Relaxed structures from a DFT study of BI3 adsorbed on Mo(111)

They can include metastable forms and reference structures, such as a clean host or a free molecule. Learned potentials proposed many of the starting structures, and made any amorphous part.

A slab (BI3Mo84), relaxed in rev-vdW-DF2 with the first 42 atoms held:
88
Lattice="11.7814 0 0 -5.8907 10.203 0 0 0 25" pbc="T T F"
Mo 9.257 0.486 6
Mo 1.683 1.943 6
Mo 5.891 3.401 6
Mo -1.683 4.859 6
Mo 2.525 6.316 6
Mo 6.732 7.774 6
Mo -0.841 9.231 6
Mo 6.732 0.972 6.909
Mo -0.841 2.429 6.909
Mo 3.366 3.887 6.909
Mo 7.574 5.344 6.909
Mo 0 6.802 6.909
Mo 4.208 8.26 6.909
Mo -3.366 9.717 6.909
Mo 0 0 7.818
Mo 4.208 1.458 7.818
Mo 8.415 2.915 7.818
Mo 0.842 4.373 7.818
Mo 5.049 5.83 7.818
Mo -2.525 7.288 7.818
Mo 1.683 8.745 7.818
Mo 9.257 0.486 8.727
Mo 1.683 1.943 8.727
Mo 5.891 3.401 8.727
Mo -1.683 4.859 8.727
Mo 2.525 6.316 8.727
Mo 6.732 7.774 8.727
Mo -0.841 9.231 8.727
Mo 6.732 0.972 9.636
Mo -0.841 2.429 9.636
Mo 3.366 3.887 9.636
Mo 7.574 5.344 9.636
Mo 0 6.802 9.636
Mo 4.208 8.26 9.636
Mo -3.366 9.717 9.636
Mo 0 0 10.545
Mo 4.208 1.458 10.545
Mo 8.415 2.915 10.545
Mo 0.842 4.373 10.545
Mo 5.049 5.83 10.545
Mo -2.525 7.288 10.545
Mo 1.683 8.745 10.545
Mo 9.253 0.485 11.468
Mo 1.687 1.941 11.468
Mo 5.89 3.403 11.472
Mo -1.684 4.861 11.469
Mo 2.522 6.317 11.468
Mo 6.731 7.774 11.468
Mo -0.841 9.232 11.466
Mo 6.726 0.967 12.391
Mo -0.842 2.418 12.387
Mo 3.371 3.886 12.392
Mo 7.572 5.338 12.379
Mo -0.003 6.803 12.396
Mo 4.204 8.252 12.358
Mo -3.363 9.711 12.358
Mo 4.198 1.449 13.305
Mo 8.412 2.923 13.302
Mo 0.834 4.373 13.303
Mo 5.038 5.838 13.307
Mo -2.53 7.294 13.307
Mo 1.687 8.739 13.308
Mo 5.888 10.194 13.304
Mo 9.254 0.482 14.219
Mo 1.669 1.931 14.214
Mo 6.722 7.785 14.188
Mo 5.87 3.401 14.263
Mo -1.688 4.87 14.254
Mo 2.532 6.306 14.256
Mo -0.844 9.212 14.259
Mo 6.729 0.97 15.022
Mo -0.844 2.406 15.023
Mo 3.355 3.877 15.031
Mo 7.567 5.333 15.041
Mo -0.003 6.805 15.038
Mo 4.205 8.261 15.052
Mo -3.376 9.71 15.05
Mo 0.84 4.364 15.743
Mo 11.752 0.042 15.84
Mo 4.215 1.472 15.774
Mo 8.413 2.873 15.75
Mo 5.045 5.799 15.796
Mo -2.516 7.266 15.796
Mo 1.646 8.749 15.779
I 2.131 0.077 17.81
I 7.241 6.302 17.816
I 4.135 8.913 17.812
B 6.49 8.45 18.93
